Relaxed point defects in BaNb2O6 (P-3)

Each is one defect in a periodic cell, named by the atoms that it adds and removes. Nearby atoms may have rearranged, and its site needn't be the most stable one. Unless it was free, the lattice is the bulk crystal's, which may come from another functional.

One interstitial H atom (Ba8HNb16O48, charge -3), loosely relaxed in r2SCAN:
73
Lattice="-5.3592 -9.2824 0 -10.7183 0 0 0 0 -11.3389" pbc="T T T"
Ba -15.967 -9.248 -11.328
O -4.396 -1.794 -9.764
O -14.881 -7.392 -9.706
O -12.292 -6.613 -9.688
O -10.23 -4.625 -9.702
O -4.765 -4.569 -9.728
O -12.352 -2.869 -9.738
O -7.311 -9.222 -9.625
O -9.602 -7.546 -9.566
O -7.01 -6.37 -9.556
O -7.05 -2.86 -9.611
O -9.713 -1.851 -9.61
O -7.497 -0.029 -9.566
Nb -2.711 -1.506 -8.884
Nb -10.66 -6.228 -8.704
Nb -5.298 -6.168 -8.747
Nb -8.092 -1.576 -8.589
Nb -5.37 -3.081 -8.396
Nb -13.355 -7.739 -8.264
Nb -10.798 -3.125 -8.339
Nb -7.959 -7.711 -8.119
O -6.079 -7.649 -7.574
O -3.439 -0.101 -7.603
O -9.002 -6.152 -7.525
O -3.714 -2.785 -7.487
O -11.673 -7.489 -7.358
O -14.362 -6.351 -7.408
O -11.395 -4.687 -7.405
O -5.871 -4.67 -7.396
O -1.163 -1.82 -7.439
O -9.158 -2.844 -7.321
O -6.438 -1.838 -7.35
O -8.669 -0.003 -7.314
H -7.952 -7.734 -6.316
Ba -7.954 -4.714 -5.564
Ba -2.773 -4.454 -5.621
Ba -5.04 -0.059 -5.609
Ba -0.281 -0.04 -5.588
O -4.252 -2.105 -4.083
O -9.722 -7.331 -3.977
O -7.021 -6.683 -3.966
O -12.446 -6.316 -3.978
O -4.921 -4.791 -4.031
O -7 -2.799 -3.979
O -12.225 -2.69 -4
O -2.457 -0.046 -4.019
O -15.075 -7.648 -3.93
O -10.105 -4.509 -3.938
O -9.625 -1.601 -3.881
O -12.227 -9.183 -3.837
Nb -13.438 -7.901 -2.857
Nb -10.851 -6.11 -2.949
Nb -2.714 -1.655 -2.851
Nb -7.995 -1.247 -2.871
Nb -5.385 -6.267 -2.84
Nb -5.482 -3.131 -2.839
Nb -8.158 -7.767 -2.698
Nb -10.589 -2.991 -2.693
O -6.076 -4.699 -1.76
O -3.703 -2.971 -1.77
O -11.858 -7.222 -1.66
O -3.873 -6.504 -1.683
O -11.236 -4.532 -1.666
O -6.295 -1.81 -1.702
O -1.056 -1.739 -1.685
O -3.345 -0.092 -1.671
O -6.522 -7.512 -1.629
O -9.189 -6.508 -1.648
O -9.03 -2.724 -1.637
O -13.713 -9.232 -1.362
Ba -10.919 -9.105 -0.052
Ba -13.334 -4.839 -0.066
Ba -8.098 -4.657 -0.014

One interstitial H atom (Ba8HNb16O48, charge -2, atomic moments summing to 0.9 μB), loosely relaxed in r2SCAN:
73
Lattice="-5.3592 -9.2824 0 -10.7183 0 0 0 0 -11.3389" pbc="T T T"
Ba -15.951 -9.252 -11.298
Ba -8.095 -4.652 -11.314
O -4.389 -1.788 -9.759
O -14.888 -7.372 -9.721
O -12.286 -6.636 -9.702
O -10.25 -4.637 -9.71
O -4.776 -4.558 -9.729
O -12.358 -2.862 -9.733
O -7.303 -9.22 -9.604
O -9.597 -7.554 -9.56
O -7.042 -2.847 -9.62
O -9.718 -1.878 -9.621
O -7.543 -0.031 -9.598
O -7.018 -6.368 -9.55
Nb -2.71 -1.501 -8.865
Nb -10.662 -6.237 -8.704
Nb -5.306 -6.162 -8.748
Nb -8.101 -1.578 -8.593
Nb -5.371 -3.076 -8.398
Nb -13.362 -7.739 -8.28
Nb -10.806 -3.134 -8.341
Nb -7.961 -7.709 -8.107
O -6.079 -7.636 -7.567
O -3.443 -0.095 -7.582
O -9.009 -6.151 -7.524
O -3.724 -2.773 -7.475
O -11.682 -7.5 -7.364
O -14.361 -6.352 -7.419
O -11.398 -4.698 -7.407
O -5.867 -4.663 -7.392
O -6.451 -1.834 -7.352
O -1.166 -1.835 -7.426
O -9.164 -2.845 -7.325
O -8.675 -0.004 -7.329
H -7.951 -7.723 -6.302
Ba -2.769 -4.461 -5.657
Ba -7.949 -4.696 -5.606
Ba -5.094 -0.07 -5.632
Ba -0.247 -0.042 -5.625
O -4.248 -2.088 -4.062
O -9.734 -7.365 -3.957
O -7.03 -6.654 -3.955
O -4.923 -4.774 -4.021
O -6.982 -2.802 -3.961
O -12.218 -2.705 -3.99
O -2.414 -0.037 -4.008
O -12.423 -9.182 -3.914
O -15.067 -7.628 -3.922
O -12.446 -6.304 -3.939
O -10.107 -4.522 -3.937
O -9.613 -1.625 -3.89
Nb -5.405 -6.264 -2.853
Nb -10.804 -6.103 -2.931
Nb -2.698 -1.635 -2.858
Nb -7.971 -1.352 -2.899
Nb -13.424 -7.795 -2.833
Nb -5.422 -3.148 -2.798
Nb -8.149 -7.776 -2.692
Nb -10.61 -3 -2.694
O -3.693 -2.955 -1.751
O -11.85 -7.236 -1.656
O -3.846 -6.49 -1.693
O -6.039 -4.704 -1.732
O -11.221 -4.532 -1.65
O -9.001 -2.743 -1.671
O -6.299 -1.809 -1.711
O -1.042 -1.733 -1.689
O -3.343 -0.091 -1.67
O -6.509 -7.514 -1.635
O -9.185 -6.501 -1.649
O -13.734 -9.247 -1.485
Ba -10.906 -9.12 -0.007
Ba -13.33 -4.827 -0.016

One interstitial H atom (Ba8HNb16O48, atomic moments summing to 0.9 μB), loosely relaxed in r2SCAN:
73
Lattice="-5.3592 -9.2824 0 -10.7183 0 0 0 0 -11.3389" pbc="T T T"
O -9.673 -7.48 -9.66
O -14.884 -7.334 -9.665
O -6.865 -6.702 -9.653
O -4.937 -4.594 -9.687
O -1.747 -2.987 -9.66
O -7.106 -2.756 -9.657
O -9.836 -1.686 -9.681
O -2.141 -0.085 -9.703
O -12.841 -9.171 -9.617
O -12.302 -6.307 -9.553
O -9.808 -4.563 -9.636
O -4.439 -1.876 -9.638
Nb -2.752 -1.591 -8.656
Nb -8.197 -1.467 -8.698
Nb -5.28 -6.145 -8.638
Nb -10.69 -5.986 -8.565
Nb -8.17 -7.754 -8.529
Nb -10.808 -3.166 -8.548
Nb -13.301 -7.665 -8.289
Nb -5.523 -3.046 -8.338
O -8.655 -9.28 -7.443
O -14.005 -9.192 -7.36
O -8.952 -6.388 -7.426
O -3.708 -6.329 -7.369
O -6.035 -4.673 -7.388
O -9.271 -2.577 -7.376
O -1.265 -1.929 -7.398
O -11.66 -7.464 -7.347
O -3.915 -2.716 -7.311
O -6.621 -1.839 -7.331
O -6.354 -7.474 -7.241
O -11.113 -4.618 -7.18
H -6.551 -7.047 -6.387
Ba -8.248 -4.36 -5.725
Ba -2.607 -4.429 -5.683
Ba -10.665 -0.413 -5.706
Ba -5.324 -0.14 -5.698
O -7.486 -9.194 -4.053
O -7.073 -6.44 -4.086
O -4.134 -1.963 -4.076
O -15.11 -7.649 -3.983
O -9.785 -7.494 -4
O -12.511 -6.472 -3.955
O -10.238 -4.65 -3.979
O -4.692 -4.717 -4.023
O -6.773 -2.826 -4.031
O -12.119 -2.671 -4.046
O -9.468 -2.053 -4.025
O -7.435 -0.034 -3.975
Nb -5.403 -6.264 -3.124
Nb -10.841 -6.196 -3.024
Nb -7.898 -1.631 -2.984
Nb -2.565 -1.495 -3.038
Nb -8.143 -7.688 -2.754
Nb -13.458 -7.825 -2.685
Nb -5.197 -3.155 -2.727
Nb -10.643 -3.108 -2.617
O -8.622 -9.281 -1.766
O -3.562 -2.811 -1.751
O -11.853 -7.431 -1.675
O -6.54 -7.322 -1.737
O -3.894 -6.658 -1.689
O -9.211 -6.432 -1.742
O -5.763 -4.702 -1.741
O -11.38 -4.629 -1.713
O -8.96 -2.919 -1.703
O -6.292 -1.899 -1.716
O -11.655 -1.708 -1.748
O -8.545 -0.148 -1.682
Ba -2.825 -4.803 -0.052
Ba -5.368 -9.049 -0.03
Ba -7.823 -4.759 -0.039
Ba -5.397 -0.016 -0.007

One interstitial H atom (Ba18HNb36O108, charge +1), relaxed in r2SCAN:
163
Lattice="8.0388 -4.6412 -11.3389 0 9.2824 -11.3389 8.0388 4.6412 11.3389" pbc="T T T"
Ba 8.142 4.371 -16.965
O 6.558 1.879 -15.392
O 5.921 4.672 -15.414
O 9.12 6.389 -15.367
O 3.728 6.485 -15.373
O 6.41 7.423 -15.448
O 8.58 -0.011 -15.329
O 9.217 2.653 -15.343
O 11.312 4.614 -15.309
O 11.75 7.403 -15.313
Nb 5.421 3.096 -14.415
Nb 8.048 7.692 -14.439
Nb 2.666 7.75 -14.369
Nb 8.013 -1.568 -14.348
Nb 10.812 3.031 -14.317
Nb 13.383 7.705 -14.329
Nb 5.345 6.189 -14.087
Nb 8.091 1.526 -13.996
Nb 10.712 6.137 -14.015
O 7.026 2.86 -13.09
O 4.79 4.615 -13.121
O 6.994 6.458 -13.133
O 9.603 7.395 -13.067
O 4.302 7.47 -13.088
O 7.457 -0.02 -13.041
O 9.734 1.795 -13.017
O 10.178 4.559 -13.034
O 12.328 6.47 -13.013
Ba 2.711 4.685 -11.369
Ba 8.056 4.676 -11.365
Ba 10.656 9.186 -11.368
Ba 5.376 -0.018 -11.332
Ba 0.03 9.257 -11.343
O 3.72 2.792 -9.694
O 5.936 4.671 -9.665
O 11.293 4.655 -9.655
O 3.776 6.475 -9.652
O 9.143 6.481 -9.661
O 14.494 6.462 -9.662
O 9.116 -2.854 -9.602
O 6.434 -1.889 -9.558
O 8.663 0.023 -9.633
O 6.451 1.796 -9.63
O 11.794 1.789 -9.629
O 9.056 2.812 -9.619
O 1.056 7.428 -9.649
O 6.403 7.441 -9.638
O 11.779 7.427 -9.648
O 3.273 9.316 -9.613
O 8.623 9.314 -9.61
O 14.016 9.302 -9.641
Nb 8.119 -1.497 -8.674
Nb 5.364 3.098 -8.722
Nb 10.724 3.085 -8.693
Nb 2.691 7.731 -8.678
Nb 8.043 7.729 -8.675
Nb 13.415 7.72 -8.676
Nb 8.036 1.579 -8.274
Nb 5.361 6.181 -8.315
Nb 10.727 6.177 -8.328
O 7.448 -0.018 -7.356
O 4.33 1.854 -7.403
O 12.341 2.828 -7.365
O 6.965 2.863 -7.356
O 4.768 4.598 -7.395
O 10.178 4.602 -7.364
O 7.003 6.471 -7.356
O 12.363 6.504 -7.352
O 14.983 7.413 -7.357
O 12.844 9.277 -7.385
O 9.646 -1.789 -7.349
O 9.696 1.835 -7.346
O 1.625 6.506 -7.344
O 4.268 7.434 -7.339
O 9.63 7.421 -7.344
O 7.492 9.235 -7.328
O 2.128 9.251 -7.342
O 7.007 -2.795 -7.203
H 6.872 -2.4 -6.326
Ba 10.783 -0.002 -5.654
Ba 5.262 0.113 -5.656
Ba 2.681 4.665 -5.65
Ba 13.422 4.653 -5.659
Ba 10.749 9.215 -5.662
Ba 8.101 4.676 -5.646
Ba 5.378 9.247 -5.648
O 3.21 0.05 -3.985
O 8.651 0.004 -3.987
O 1.071 1.809 -3.962
O 6.447 1.784 -3.955
O 3.737 2.796 -3.968
O 14.411 2.757 -3.964
O 11.297 4.627 -3.979
O 3.876 6.437 -3.973
O 9.211 6.492 -4.002
O 6.484 7.414 -3.981
O 11.835 7.366 -4.036
O 8.65 9.336 -3.965
O 13.951 -0.005 -3.943
O 11.782 1.778 -3.926
O 9.061 2.787 -3.945
O 6.006 4.632 -3.949
O 6.423 11.055 -3.931
O 9.03 12.12 -3.943
Nb 5.381 3.074 -2.991
Nb 10.708 3.078 -2.991
Nb 8.125 7.746 -3.019
Nb 5.466 6.162 -2.65
Nb 10.792 6.175 -2.661
Nb 8.042 1.498 -2.636
Nb 13.379 1.522 -2.608
Nb 2.672 1.564 -2.637
Nb 8.042 10.831 -2.625
O 7.48 -0.096 -1.722
O 12.82 -0.054 -1.655
O 2.142 -0.017 -1.675
O 9.668 1.837 -1.652
O 15.032 1.843 -1.657
O 4.313 1.864 -1.663
O 1.589 2.834 -1.681
O 12.312 2.808 -1.655
O 4.885 4.603 -1.666
O 10.182 4.625 -1.685
O 12.461 6.449 -1.742
O 7.112 6.463 -1.7
O 4.357 7.419 -1.667
O 9.743 7.489 -1.719
O 7.529 9.236 -1.671
O 9.694 11.158 -1.679
O 6.945 2.738 -1.646
O 6.937 12.071 -1.649
Ba 5.364 -0.004 -0.015
Ba 2.776 4.612 -0.008
Ba 8.05 4.578 -0.009
Ba 5.38 9.3 -0.013
O 6.455 1.796 1.726
O 11.743 1.752 1.722
O 3.726 2.781 1.719
O 5.93 4.649 1.692
O 11.298 4.64 1.704
O 9.118 6.436 1.666
O 6.386 7.435 1.673
O 8.618 9.304 1.665
O 9.077 2.811 1.753
Nb 8.035 7.724 2.612
Nb 5.38 3.085 2.667
Nb 10.688 3.142 2.737
Nb 13.287 1.532 2.891
Nb 2.704 1.536 3.049
Nb 5.369 6.186 3.021
Nb 10.723 6.22 2.972
Nb 8.048 10.802 2.994
Nb 8.05 1.532 3.066
O 9.668 7.495 3.93
O 7.476 9.233 3.947
O 4.329 1.848 4.018
O 9.697 1.845 4.033
O 6.964 2.81 4.01
O 12.361 2.855 3.956
O 4.836 4.615 3.997
O 10.145 4.643 3.989
O 7.036 6.477 3.95
Ba 8.001 4.655 5.691

One interstitial H atom (Ba18HNb36O108, charge -1), relaxed in r2SCAN:
163
Lattice="8.0388 -4.6412 -11.3389 0 9.2824 -11.3389 8.0388 4.6412 11.3389" pbc="T T T"
Ba 8.183 4.751 -17.077
O 8.614 -0.003 -15.338
O 6.429 1.776 -15.34
O 9.063 2.809 -15.346
O 5.998 4.659 -15.336
O 11.292 4.679 -15.329
O 3.819 6.466 -15.334
O 9.175 6.479 -15.296
O 6.448 7.423 -15.307
O 11.803 7.429 -15.27
Nb 8.038 -1.573 -14.385
Nb 5.363 3.094 -14.426
Nb 10.712 3.096 -14.395
Nb 2.735 7.734 -14.369
Nb 8.077 7.736 -14.331
Nb 13.445 7.73 -14.309
Nb 8.032 1.532 -14.016
Nb 5.407 6.181 -13.985
Nb 10.76 6.187 -13.961
O 7.472 -0.034 -13.052
O 9.686 1.836 -13.066
O 6.961 2.815 -13.069
O 4.796 4.602 -13.076
O 10.172 4.601 -13.04
O 7.058 6.439 -13.033
O 12.414 6.454 -13.001
O 4.348 7.489 -13.044
O 9.68 7.469 -13.007
Ba 2.721 4.584 -11.359
Ba 8.084 4.581 -11.353
O 3.072 9.28 -9.798
O 6.505 1.75 -9.665
O 11.87 1.788 -9.661
O 3.78 2.734 -9.689
O 9.15 2.72 -9.685
O 5.948 4.601 -9.72
O 11.331 4.635 -9.685
O 3.785 6.426 -9.686
O 9.178 6.432 -9.715
O 14.509 6.428 -9.657
O 1.043 7.422 -9.658
O 6.427 7.382 -9.741
O 11.787 7.415 -9.706
O 8.589 9.297 -9.722
O 13.978 9.31 -9.664
O 9.124 -2.835 -9.58
O 6.383 -1.88 -9.598
O 8.665 -0.048 -9.569
Nb 8.054 7.681 -8.755
Nb 5.427 3.04 -8.723
Nb 10.795 3.065 -8.707
Nb 2.725 7.729 -8.735
Nb 13.417 7.715 -8.728
Nb 8.019 -1.592 -8.563
H 4.676 10.375 -8.459
Nb 5.399 6.139 -8.386
Nb 10.75 6.171 -8.366
Nb 8.121 1.516 -8.332
O 7.096 6.365 -7.484
O 7.429 9.153 -7.471
O 4.398 1.783 -7.391
O 9.756 1.826 -7.366
O 7.03 2.829 -7.414
O 12.377 2.827 -7.405
O 4.823 4.575 -7.418
O 10.17 4.605 -7.407
O 12.415 6.43 -7.424
O 1.685 6.532 -7.37
O 4.393 7.451 -7.439
O 9.693 7.484 -7.439
O 15.042 7.524 -7.398
O 12.772 9.196 -7.418
O 6.839 -2.748 -7.259
O 7.525 -0.014 -7.302
O 2.42 9.22 -7.321
O 9.417 -2.084 -7.218
Ba 5.268 9.506 -5.809
Ba 5.385 -0.112 -5.69
Ba 10.735 -0.116 -5.709
Ba 8.073 4.611 -5.701
Ba 13.423 4.609 -5.702
Ba 2.7 4.672 -5.705
Ba 10.708 9.36 -5.721
O 3.302 0.029 -3.983
O 8.631 0.025 -3.96
O 1.042 1.746 -3.98
O 6.415 1.79 -3.998
O 11.778 1.777 -3.96
O 3.683 2.82 -3.995
O 9.055 2.8 -3.98
O 14.406 2.796 -3.968
O 5.924 4.667 -4.032
O 11.291 4.652 -3.995
O 3.747 6.457 -4.01
O 9.111 6.451 -4.023
O 6.366 7.5 -4.033
O 11.743 7.464 -4.012
O 8.641 9.327 -4.011
O 6.483 11.122 -3.973
O 9.124 12.087 -3.987
O 13.995 0.025 -3.932
Nb 5.351 3.097 -3.069
Nb 8.03 7.744 -3.103
Nb 10.71 3.087 -3.037
Nb 2.681 1.541 -2.677
Nb 8.029 1.543 -2.658
Nb 5.361 6.201 -2.705
Nb 10.711 6.184 -2.663
Nb 8.091 10.828 -2.658
Nb 13.39 1.543 -2.634
O 7.016 6.484 -1.763
O 9.643 7.487 -1.752
O 2.134 -0.037 -1.713
O 7.458 -0.028 -1.686
O 12.848 -0.033 -1.659
O 9.668 1.838 -1.698
O 4.325 1.851 -1.719
O 15.037 1.854 -1.68
O 1.599 2.815 -1.714
O 6.944 2.836 -1.729
O 12.295 2.82 -1.687
O 4.798 4.628 -1.736
O 10.106 4.621 -1.72
O 12.367 6.466 -1.734
O 4.287 7.463 -1.728
O 7.492 9.251 -1.735
O 9.751 11.094 -1.717
O 7.023 12.106 -1.673
Ba 0.083 0.032 0.02
Ba 10.735 0.022 -0.005
Ba 2.685 4.646 -0.006
Ba 7.918 4.622 0.031
Ba 13.399 4.603 0.002
Ba 5.419 9.232 -0.01
Ba 5.353 0.105 0.062
O 6.521 2.012 1.634
O 6.5 7.374 1.632
O 11.762 1.828 1.691
O 9.069 2.793 1.665
O 3.676 2.854 1.72
O 11.325 4.63 1.727
O 9.186 6.448 1.663
O 8.654 9.328 1.674
O 5.869 4.604 1.789
Nb 8.127 7.746 2.626
Nb 10.662 3.088 2.696
Nb 7.961 1.488 2.901
Nb 5.261 3.037 2.881
Nb 13.328 1.519 2.999
Nb 2.733 1.559 2.987
Nb 5.468 6.177 2.996
Nb 10.778 6.173 2.999
Nb 8.068 10.858 3.017
O 9.743 7.52 3.916
O 9.532 1.904 3.986
O 12.187 2.708 4.047
O 10.113 4.638 3.975
O 7.111 6.548 3.971
O 7.527 9.272 3.961
O 6.759 2.48 4.137
O 5.078 4.696 4.158
O 3.88 2.517 4.318
Ba 7.929 4.519 5.611
